Relaxed surfaces of Ca4Fe14O25 (R32)

Miller indices refer to the conventional cell with roughly a = 6.0 Å, c = 47.8 Å. A slab's termination, or an adsorbate's site, needn't be the most stable one. Unless it was free, the lattice is the bulk crystal's, which may come from another functional.

A (0001) slab (4 Ca, 14 Fe and 25 O atoms, net moment 20 μB), relaxed in r2SCAN+U with the first 18 atoms held:
43
Lattice="6.006 0 0 -3.0041 5.2008 0 0 0 29.0962" pbc="T T F"
O 1.38 0.821 12.311
O 4.578 0.824 12.31
O -0.025 3.478 12.316
O 2.976 3.591 12.311
Fe 2.978 1.745 12.816
Fe 5.982 0.012 13.516
Fe -0.025 3.479 14.217
O -0.026 1.633 14.722
O 2.977 1.745 14.717
O -1.623 4.404 14.723
O 1.574 4.4 14.722
Fe 4.411 0.853 15.976
Fe 1.489 0.951 15.978
Fe 3.035 3.432 15.977
O 5.981 0.013 17.01
O 2.917 0.132 16.969
O 4.409 2.498 16.963
O 1.611 2.606 16.969
O 4.267 0.088 7.637
O 0.923 1.384 7.621
O 3.803 3.779 7.621
Fe 5.962 0.02 7.98
Ca -0.01 3.48 8.249
Ca 2.987 1.743 8.709
O 5.975 0.013 10.043
O -1.377 2.617 10.051
O 1.405 2.736 10.053
O -0.095 5.091 10.066
Fe 0.041 1.784 11.023
Fe -1.529 4.273 11.018
Fe 1.41 4.383 11.025
Ca -0.019 3.486 18.251
Ca 2.983 1.734 18.705
Fe 5.955 0.017 18.931
O 0.782 1.59 19.544
O -2.05 3.704 19.533
O 1.204 5.122 19.535
Fe 0.915 1.748 21.439
Fe -2.029 3.545 21.436
Fe 3.85 0.002 21.501
O 2.94 1.879 21.617
O -0.113 3.414 21.778
O 0.144 0.009 21.872

A (10-14) slab (12 Ca, 42 Fe and 75 O atoms, net moment 60 μB), relaxed in r2SCAN+U with the first 75 atoms held:
129
Lattice="6.006 0 0 -0.0063 17.3287 0 0 0 31.2919" pbc="T T F"
O 0.85 0.719 11.809
O 3.923 4.976 11.886
O 1.626 15.296 11.888
O 4.424 15.334 11.989
Ca 2.994 17.246 11.973
Fe 5.996 12.426 12.189
O 2.994 7.888 12.277
O 0.01 3.242 12.429
O 5.932 7.978 12.367
Fe 4.021 3.131 12.494
Fe 1.422 9.171 12.635
Fe 4.506 9.211 12.725
O 2.991 10.633 12.848
O 5.996 10.683 12.95
Fe 2.997 6.103 13.053
O 1.201 5.595 13.231
O 4.225 1.36 13.276
Fe 6.003 0.825 13.466
O 2.992 13.577 13.578
O 5.995 13.626 13.679
Fe 1.503 15.051 13.801
Fe 4.426 15.088 13.892
Fe 1.022 3.793 14.015
O 2.977 3.691 14.101
O 2.932 16.286 14.155
O 5.996 16.371 14.248
Fe 2.993 11.835 14.338
Ca 5.999 7.011 14.549
O 1.419 8.92 14.54
O 4.63 8.963 14.638
O 0.93 1.93 14.659
O 3.852 6.207 14.709
Fe 0.047 10.202 15
Ca 2.998 0.953 15.305
O 1.395 11.741 15.387
O 4.593 11.74 15.385
O 0.005 4.497 15.628
Fe 3.961 4.502 15.641
Fe 5.997 13.17 15.647
O 1.396 14.599 15.906
O 4.593 14.6 15.909
Ca 2.997 8.057 15.987
Fe 0.048 16.137 16.294
O 3.854 2.799 16.575
O 4.637 0.047 16.655
Ca 6.004 1.997 16.74
O 0.921 7.056 16.653
O 1.428 0.085 16.756
O 5.998 9.968 17.044
Fe 2.994 14.505 16.956
O 2.931 10.058 17.133
O 3.014 5.321 17.196
Fe 1.019 5.21 17.261
Fe 4.426 11.251 17.402
Fe 1.504 11.291 17.491
O 5.995 12.713 17.615
O 2.994 12.763 17.717
Fe 6.001 8.182 17.82
O 1.223 3.44 18.043
O 4.205 7.675 17.997
Fe 3.001 2.905 18.233
O 5.996 15.657 18.345
O 2.993 15.706 18.446
Fe 4.508 17.13 18.568
Fe 1.424 17.168 18.659
Fe 4.026 5.873 18.781
O 5.942 1.037 18.922
O 5.981 5.771 18.868
O 3 1.122 19.015
Fe 5.997 13.914 19.105
Ca 2.997 9.091 19.315
O 4.423 11 19.307
O 3.934 4.01 19.426
O 1.628 11.042 19.405
O 0.85 8.287 19.475
O 5.94 5.806 7.607
O 2.928 5.941 7.655
Fe 4.422 7.131 7.943
Fe 1.475 7.126 7.989
O 5.967 8.417 8.125
O 2.966 8.446 8.226
Fe 5.863 4.123 8.303
O 4.223 3.345 8.505
O 0.091 1.569 9.483
Fe 4.236 1.684 9.505
Ca 2.996 4.891 9.686
O 0.862 4.14 9.865
O 4.528 6.988 9.915
O 3.898 17.275 9.874
O 1.437 7.03 9.979
Fe 5.973 8.643 9.981
Fe 2.995 8.246 10.17
O 1.579 9.688 10.65
Ca 5.897 16.415 10.553
O 4.381 9.685 10.654
Fe 1.007 2.424 10.861
O 3.028 2.468 10.935
Fe 2.99 11.143 10.99
O 1.645 12.548 11.223
O 4.355 12.559 11.202
Ca 5.997 5.786 11.316
Fe 3.023 13.962 11.643
Fe 3.025 12.37 19.652
Ca 6.004 3.227 19.974
O 1.646 13.793 20.07
O 4.357 13.781 20.091
O 3.017 6.515 20.323
Fe 2.992 15.192 20.303
Fe 1.014 6.593 20.431
O 1.58 16.656 20.644
O 4.383 16.656 20.638
Ca 5.897 9.876 20.772
Fe 3.005 0.764 21.123
Fe 5.981 0.366 21.313
O 1.452 1.992 21.315
O 4.543 2.016 21.381
O 0.855 4.885 21.433
O 3.86 9.049 21.429
Ca 2.995 4.111 21.595
Fe 4.225 7.316 21.786
O 0.112 7.519 21.81
O 4.254 5.672 22.758
Fe 5.864 4.869 22.999
O 2.975 0.563 23.068
O 5.981 0.59 23.167
Fe 1.487 1.882 23.305
Fe 4.432 1.874 23.351
O 2.94 3.073 23.634
O 5.948 3.193 23.703

A (0001) slab (8 Ca, 28 Fe and 50 O atoms, net moment 40 μB), relaxed in r2SCAN+U:
86
Lattice="6.006 0 0 0.0021 10.4015 0 0 0 30.9028" pbc="T T F"
Fe 0.013 10.372 7.838
O 0.008 1.591 8.711
O 1.419 9.586 8.71
O 4.603 9.597 8.706
O 1.489 4.309 8.806
O 4.495 4.296 8.794
O 3.014 6.959 8.83
O 3.005 1.683 8.896
O 0.004 6.975 8.863
Fe 5.993 3.512 9.595
Fe 3.02 8.618 9.632
Fe 2.995 3.481 9.683
Fe 1.499 6.036 9.695
Fe 4.512 6.029 9.685
Fe 1.564 0.949 9.983
Fe 4.429 0.911 9.977
Fe 0.028 8.552 9.986
O 3.004 5.197 10.926
O 5.956 5.189 10.907
O 1.56 7.815 10.932
O 4.489 7.907 10.94
O 2.97 10.329 10.923
O 4.583 2.548 10.953
O 1.504 2.622 10.951
O 0.017 10.394 10.998
Ca 3.014 1.777 12.64
Ca 0.014 3.482 12.615
Ca 0.002 6.887 12.56
Ca 3.007 8.658 12.668
Fe 3.019 5.207 12.8
Fe 0.005 10.391 12.893
O 4.231 0.058 13.501
O 0.923 1.49 13.534
O 3.855 3.686 13.526
O 1.262 5.244 13.497
O 3.931 6.681 13.522
O 0.827 8.838 13.532
O 0.019 3.488 15.211
O 3.025 8.677 15.188
O 3.021 1.715 15.45
Fe 4.016 3.488 15.447
Fe 1.019 5.191 15.446
Fe 0.99 1.73 15.452
O 0.015 6.915 15.453
Fe 4.001 6.931 15.452
Fe 1.019 8.665 15.459
Fe 4.021 10.371 15.458
O 2.989 5.201 15.718
O 5.991 10.391 15.694
O 0.922 1.971 17.371
O 4.248 3.406 17.375
O 0.83 5.042 17.402
O 3.926 7.182 17.383
O 1.277 8.621 17.381
O 3.86 10.196 17.406
Fe 6.006 3.471 18.012
Fe 3.012 8.655 18.104
Ca 3.001 5.21 18.236
Ca 3.015 1.69 18.269
Ca 6.005 6.979 18.343
Ca 0.011 10.385 18.288
O 0.014 3.474 19.907
O 1.506 0.847 19.955
O 4.588 0.922 19.957
O 2.972 3.539 19.978
O 4.49 5.964 19.965
O 1.563 6.058 19.978
O 3.001 8.67 19.978
O 5.96 8.681 19.992
Fe 1.565 2.52 20.922
Fe 4.431 2.558 20.932
Fe 0.029 5.318 20.919
Fe 1.501 7.834 21.212
Fe 4.513 7.841 21.217
Fe 2.996 10.388 21.223
Fe 3.021 5.254 21.272
Fe 5.994 10.358 21.307
O 3.005 1.786 22.009
O 0.003 6.896 22.041
O 3.017 6.912 22.077
O 1.49 9.561 22.099
O 4.496 9.572 22.108
O 0.011 1.879 22.197
O 1.419 4.285 22.194
O 4.604 4.273 22.2
Fe 0.014 3.499 23.068

A (11-20) slab (16 Ca, 56 Fe and 100 O atoms, net moment 80 μB), relaxed in r2SCAN+U with the first 65 atoms held:
172
Lattice="10.4034 0 0 3.4588 15.8828 0 0 0 27.2242" pbc="T T F"
O 5.321 3.452 12.048
O 8.541 12.431 12.048
Fe 0 0 12.11
Fe 3.468 0.701 12.11
O 1.621 1.206 12.108
O 6.935 1.2 12.111
O 10.402 3.493 12.109
Ca 3.464 4.822 12.109
Ca 6.934 5.205 12.107
Fe 10.401 5.44 12.105
O 3.442 7.813 12.112
O 6.931 7.941 12.086
O 10.42 8.07 12.112
Fe 3.462 10.443 12.105
Ca 6.928 10.678 12.107
Ca 10.398 11.061 12.109
O 3.46 12.39 12.109
O 6.927 14.682 12.111
O 12.241 14.677 12.108
Fe 10.394 15.182 12.11
Fe 8.623 2.46 12.167
Fe 5.239 13.423 12.167
O 1.573 5.976 12.969
O 8.881 6.006 13.028
O 4.981 9.876 13.028
O 12.289 9.907 12.969
Fe 1.729 7.941 13.056
Fe 5.162 7.941 13.123
Fe 8.7 7.942 13.123
O 5.157 6.006 13.329
O 8.705 9.877 13.329
O 9.594 1.206 13.515
Fe 6.042 2.462 13.542
O 7.689 3.453 13.538
O 6.174 12.43 13.538
Fe 7.82 13.421 13.542
O 4.268 14.677 13.515
Fe 0.939 2.461 13.623
Fe 12.923 13.422 13.623
O 4.39 1.205 13.709
O 2.596 3.446 13.745
O 11.266 12.436 13.745
O 9.472 14.677 13.709
Fe 5.202 0 15.112
Fe 8.669 0.701 15.113
O 1.733 1.2 15.113
O 6.823 1.206 15.111
O 5.2 3.493 15.111
O 10.523 3.452 15.05
Ca 8.666 4.822 15.111
Ca 1.733 5.205 15.109
Fe 5.199 5.44 15.108
O 8.644 7.813 15.115
O 1.729 7.941 15.089
O 5.219 8.07 15.115
Fe 8.663 10.443 15.108
Ca 12.13 10.678 15.109
Ca 5.196 11.061 15.111
O 3.339 12.431 15.05
O 8.662 12.39 15.111
O 7.039 14.677 15.111
O 12.129 14.682 15.113
Fe 5.193 15.182 15.113
Fe 3.421 2.46 15.169
Fe 10.441 13.423 15.169
O 2.374 3.295 7.639
O 11.488 12.588 7.639
O 9.58 1.321 7.674
O 4.282 14.562 7.674
Fe 0.763 2.226 7.847
Fe 13.099 13.657 7.847
Fe 8.6 0.729 9.099
O 6.705 1.091 9.113
Fe 3.368 2.703 9.145
O 10.483 3.5 9.066
O 5.074 3.717 9.135
Ca 1.673 5.25 9.052
Ca 12.189 10.633 9.052
O 8.788 12.165 9.135
O 3.379 12.382 9.066
Fe 10.494 13.179 9.145
O 7.158 14.791 9.113
Fe 5.262 15.154 9.099
O 1.776 1.201 9.165
Ca 8.675 4.763 9.226
O 5.187 7.736 9.182
O 8.675 8.147 9.182
Ca 5.188 11.12 9.226
O 12.086 14.682 9.165
Fe 5.186 5.635 9.274
O 1.729 7.941 9.273
Fe 8.676 10.248 9.274
Fe 5.202 0 9.423
O 6.902 5.947 9.931
O 6.96 9.936 9.931
O 3.563 5.95 10.052
Fe 6.931 7.941 10.051
O 10.299 9.933 10.052
Fe 3.465 7.936 10.151
Fe 10.398 7.946 10.151
O 10.268 5.976 10.279
O 3.595 9.907 10.279
O 4.333 1.332 10.476
Fe 6.073 2.553 10.52
O 2.393 3.565 10.499
O 11.469 12.318 10.499
Fe 7.789 13.33 10.52
O 9.529 14.55 10.476
Fe 0.819 2.45 10.62
Fe 13.044 13.433 10.62
O 9.589 1.224 10.707
O 7.783 3.415 10.674
O 6.079 12.468 10.674
O 4.273 14.659 10.707
O 3.662 6.003 15.961
O 6.759 5.961 15.979
Fe 6.931 7.941 16.014
Fe 10.372 7.898 16.045
Fe 3.49 7.985 16.045
O 7.103 9.922 15.979
O 10.2 9.88 15.961
O 10.374 5.989 16.382
O 3.488 9.894 16.382
O 4.379 1.223 16.466
O 9.483 14.659 16.466
Fe 6.088 2.505 16.607
O 2.507 3.47 16.599
O 11.355 12.413 16.599
Fe 7.774 13.378 16.607
O 9.544 1.296 16.682
Fe 0.831 2.572 16.702
Fe 13.031 13.311 16.702
O 4.319 14.586 16.682
O 7.717 3.531 16.761
O 6.145 12.352 16.761
Fe 0 0 17.778
O 3.398 7.701 17.936
O 6.931 7.941 17.925
O 10.465 8.182 17.936
O 6.93 1.19 18.007
O 5.256 3.523 18.033
O 8.606 12.36 18.033
O 6.932 14.693 18.007
Fe 3.385 0.732 18.098
O 1.501 1.072 18.06
O 10.238 3.541 18.083
O 3.624 12.342 18.083
O 12.362 14.811 18.06
Fe 10.477 15.151 18.098
Fe 8.539 2.588 18.15
Ca 3.491 5.085 18.189
Fe 10.373 5.431 18.239
Fe 3.489 10.451 18.239
Ca 10.372 10.798 18.189
Fe 5.323 13.294 18.15
Ca 6.92 5.198 18.402
Ca 6.942 10.684 18.402
Fe 1.729 7.941 18.801
Fe 5.166 7.881 18.836
Fe 8.696 8.002 18.836
O 1.554 6.062 19.038
O 12.309 9.821 19.038
O 8.885 6.17 19.069
O 4.977 9.713 19.069
Fe 5.878 2.253 19.338
Fe 7.985 13.63 19.338
O 5.152 6.181 19.368
O 8.71 9.702 19.368
O 4.333 1.314 19.519
O 9.529 14.569 19.519
O 7.523 3.158 19.626
O 6.339 12.725 19.626

A (10-17) slab (12 Ca, 42 Fe and 75 O atoms, net moment 60 μB), relaxed in r2SCAN+U with the first 50 atoms held:
129
Lattice="6.006 0 0 2.9978 19.9854 0 0 0 27.2238" pbc="T T F"
O 5.994 1.145 11.315
O 5.993 4.177 11.321
O 5.99 18.255 11.328
O 2.922 18.364 11.394
Fe 4.418 19.586 11.37
Fe 7.502 19.647 11.448
O 6.918 15.334 11.643
Ca 2.99 9.085 11.79
Fe 2.991 2.594 12.389
Fe 5.993 16.706 12.508
O 3.846 11.181 12.583
O 3.006 13.779 12.585
Fe 7.017 13.687 12.674
O 4.196 16.256 12.801
Ca 5.996 10.442 12.934
Fe 5.994 4.203 13.341
O 1.393 5.652 13.252
O 4.591 5.654 13.255
Fe 6.052 7.239 13.262
O 4.628 8.528 13.317
O 4.415 19.797 13.28
Fe 6.051 1.166 13.421
O 1.393 2.753 13.429
O 4.591 2.751 13.428
O 1.42 8.589 13.406
O 7.626 19.862 13.365
Ca 2.988 17.946 13.743
O 7.221 12.154 13.856
Fe 4.017 14.693 13.992
O 5.972 14.614 14.101
O 6.847 17.203 14.091
Fe 2.993 11.68 14.168
Fe 2.991 5.812 14.294
Ca 5.992 19.304 14.891
O 3.926 13.038 15.063
Fe 4.505 8.746 15.233
Fe 1.422 8.804 15.313
O 5.934 10.03 15.283
O 5.993 4.229 15.361
O 2.992 4.302 15.448
O 5.994 7.261 15.368
O 2.992 10.135 15.353
O 3.001 15.761 15.391
Fe 6.957 15.769 15.403
O 5.996 1.426 15.461
O 2.928 1.536 15.527
Fe 4.424 2.758 15.503
O 2.991 7.334 15.455
Fe 1.502 2.818 15.581
O 3.916 18.491 15.776
O 3.54 11.892 7.385
Ca 6.017 5.786 7.957
O 6.726 7.784 8.297
Fe 4.088 10.67 8.604
Fe 2.975 13.133 8.591
O 5.918 10.687 8.736
Ca 2.808 7.22 8.908
O 7.186 13.274 8.884
O 4.283 5.423 9.127
O 7.514 16.873 9.102
Fe 3.001 18.221 9.134
O 1.654 2.5 9.164
O 4.385 2.543 9.152
O 1.618 5.228 9.189
O 4.557 16.877 9.197
Fe 2.999 1.043 9.331
O 4.637 19.595 9.315
O 7.333 19.621 9.321
Fe 3.024 3.91 9.358
O 4.064 8.951 9.443
Ca 6.016 15.048 9.433
Fe 6.033 18.033 9.357
Fe 5.994 8.799 9.653
O 4.006 14.045 9.881
O 2.987 11.604 10.008
Fe 6.97 11.624 9.973
Fe 6.019 2.599 10.122
Ca 3.012 15.941 10.835
O 6.98 9.844 10.898
O 2.921 6.862 11.118
O 5.976 6.968 11.139
Fe 1.454 5.611 11.169
Fe 4.464 5.696 11.18
O 2.989 1.08 11.281
O 3.014 4.136 11.29
O 5.995 12.552 11.393
Fe 4.022 12.663 11.353
Ca 5.998 12.301 15.925
Fe 6.031 5.77 16.483
O 6.039 17.033 16.607
Fe 2.982 19.855 16.663
O 6.869 14.41 16.757
Fe 4.034 16.779 16.805
O 7.209 19.384 16.893
Ca 2.986 13.651 17.145
O 1.594 8.796 17.372
O 4.42 8.805 17.386
Fe 3.03 10.4 17.409
O 7.647 11.731 17.352
O 4.404 2.857 17.48
O 1.628 3.004 17.485
O 4.46 5.829 17.518
O 1.599 5.85 17.517
Fe 3.018 7.416 17.534
O 4.409 11.779 17.465
Fe 3.059 4.305 17.637
Ca 2.949 1.033 17.857
O 4.351 15.263 17.854
O 2.871 17.683 18.13
Fe 6.964 17.832 18.096
O 0.672 0.497 18.333
Fe 6.04 14.803 18.426
Fe 6.027 8.951 18.503
Ca 6.054 2.761 18.953
O 6.721 16.408 19.12
Fe 4.153 18.742 19.064
O 5.988 19.003 19.162
Fe 7.517 11.849 19.293
Fe 4.524 11.885 19.336
O 6.028 7.341 19.443
O 2.899 10.593 19.401
O 6.066 13.149 19.404
O 3.041 4.602 19.536
Fe 1.483 5.961 19.516
Fe 4.58 5.965 19.526
O 3.028 7.182 19.465
O 6.054 10.571 19.487
O 2.853 13.035 19.509
O 6.037 4.776 19.934

A (11-23) slab (16 Ca, 56 Fe and 100 O atoms, net moment 80 μB), relaxed in r2SCAN+U with the first 81 atoms held:
172
Lattice="10.4034 0 0 -1.7429 16.1641 0 0 0 29.117" pbc="T T F"
Fe 0 0 11.806
Fe 3.468 0.688 11.937
O 3.503 10.036 11.888
O 1.621 1.185 12.028
O 6.935 1.179 12.03
Fe 8.623 2.406 12.319
O 5.321 3.403 12.386
O -0.002 3.432 12.454
O 0.972 12.506 12.567
Ca 3.464 4.738 12.7
Ca 6.934 5.115 12.77
Fe -0.003 5.346 12.812
O 6.064 12.474 12.772
Fe 2.618 13.479 12.756
Fe 7.721 13.465 12.836
O -0.934 14.718 12.963
O 4.27 14.682 13.154
O 3.442 7.676 13.26
O 6.931 7.807 13.258
O 0.017 7.928 13.307
O 9.594 0.923 13.41
O 4.39 0.887 13.601
Fe 0.939 2.136 13.75
Fe 6.042 2.153 13.671
Fe 3.462 10.261 13.741
O 1.573 5.712 13.76
O 8.881 5.731 13.824
Ca 6.928 10.492 13.786
O 7.689 3.127 13.85
Ca -0.006 10.868 13.859
O 2.596 3.082 14.053
O 5.157 5.675 14.119
O 3.46 12.174 14.106
O 8.541 12.226 14.054
Fe 1.729 7.627 14.211
Fe 5.162 7.614 14.276
Fe 8.7 7.615 14.277
Fe 5.239 13.178 14.355
O 4.981 9.533 14.543
O 1.885 9.574 14.49
O 1.838 14.421 14.53
O 6.927 14.426 14.534
Fe -0.009 14.918 14.626
O 8.705 9.478 14.838
Fe 3.459 15.606 14.756
Fe 8.669 0.13 14.887
O 1.733 0.621 14.98
O 6.823 0.627 14.978
Fe 3.421 1.848 15.269
O 0.12 2.845 15.336
O 5.2 2.875 15.404
O 6.174 11.948 15.518
Ca 8.666 4.18 15.651
Ca 1.733 4.557 15.72
O 0.862 11.916 15.723
Fe 7.82 12.921 15.707
Fe 5.199 4.788 15.762
Fe 2.519 12.907 15.786
O 4.268 14.16 15.913
O -0.931 14.125 16.104
O 8.644 7.119 16.21
O 1.729 7.249 16.208
O 5.219 7.371 16.257
O 4.393 0.366 16.361
O 9.592 0.329 16.552
Fe 0.841 1.595 16.621
Fe 6.141 1.579 16.7
O 6.775 5.155 16.71
Fe 8.663 9.704 16.691
Ca 1.726 9.934 16.736
O 2.487 2.569 16.8
O 3.68 5.173 16.774
Ca 5.196 10.31 16.809
O 7.798 2.525 17.003
O 3.339 11.668 17.004
O -0.044 5.117 17.069
O 8.662 11.616 17.056
Fe -0.039 7.056 17.227
Fe 3.498 7.057 17.227
Fe 6.931 7.069 17.161
Fe 0.038 12.621 17.305
O 9.518 2.363 7.687
Fe 0.758 3.108 8.029
O 2.334 4.205 8.046
O 2.154 15.582 8.629
O 6.753 1.701 9.071
O 1.795 1.841 9.093
Fe 5.393 0.425 9.202
Fe 8.568 2.224 9.248
Fe 0.372 16.099 9.16
Fe 3.344 3.222 9.364
O -0.024 4.033 9.512
O 5.034 4.206 9.55
Ca 1.685 5.762 9.766
O 0.964 13.02 9.776
Ca 8.696 5.55 9.903
Fe 5.121 6.068 10.042
Fe 2.496 14.121 9.977
O 4.329 15.167 10.153
O 5.159 8.122 10.339
O -0.795 15.257 10.33
O 4.35 1.592 10.418
O 8.643 8.133 10.436
O 1.696 8.306 10.476
O 9.625 1.503 10.677
Fe 5.995 2.809 10.697
Fe 0.853 2.699 10.815
O 7.851 3.537 10.768
O 6.788 6.162 10.832
Ca 1.685 11.095 10.827
O 2.401 3.82 10.882
O 3.534 6.226 10.918
Fe 8.616 10.784 10.948
O 3.362 12.75 11.018
Ca 5.137 11.456 11.084
O -0.03 6.191 11.159
Fe 6.92 8.14 11.241
O 8.671 12.574 11.213
Fe -0.04 8.164 11.343
Fe 3.426 8.164 11.34
Fe -0.095 13.697 11.297
O 6.963 10.122 11.436
O -0.233 10.109 11.57
O 1.795 14.997 11.597
O 7.053 14.995 11.736
Fe 5.283 15.475 11.749
O -0.214 8.998 17.491
O 7.119 8.988 17.508
O 1.746 13.824 17.5
O 7.041 13.903 17.479
Fe 5.187 14.317 17.598
Fe -1.588 15.043 17.631
O 6.933 0.042 17.838
O 1.622 0.067 17.785
O 3.475 8.871 17.881
Fe 1.688 15.72 17.883
Fe 8.642 1.36 18.186
O -0.121 2.37 18.275
O 5.316 2.378 18.288
Ca 3.468 3.727 18.648
O 1.001 11.387 18.554
O 6.193 11.272 18.657
Fe 2.682 12.329 18.65
O -1.013 13.61 18.717
Fe -0.008 4.176 18.769
Fe 7.807 12.451 18.759
Ca 6.99 3.891 18.885
O 4.285 13.469 18.998
O 3.464 6.443 19.053
O 6.881 6.679 19.089
O 0.085 6.931 19.119
Fe 5.941 0.875 19.346
O 2.642 16.12 19.386
O 7.605 1.702 19.744
O 1.582 4.659 19.696
O 8.912 4.777 19.753
Fe 5.162 6.491 19.83
Fe 3.462 9.183 19.774
Ca -0.011 9.591 19.798
Fe 1.734 6.535 19.924
Fe 8.717 6.604 19.936
Ca 6.922 9.368 19.905
O 3.535 11.044 19.932
Fe 5.207 12.085 20.043
O 5.2 4.783 20.062
O 8.624 11.105 20.178
O 4.978 8.185 20.387
O 6.873 13.255 20.392
O 1.92 8.346 20.467
O 8.699 8.193 20.712
Fe 7.578 11.92 21.449
O 6.049 10.968 21.503
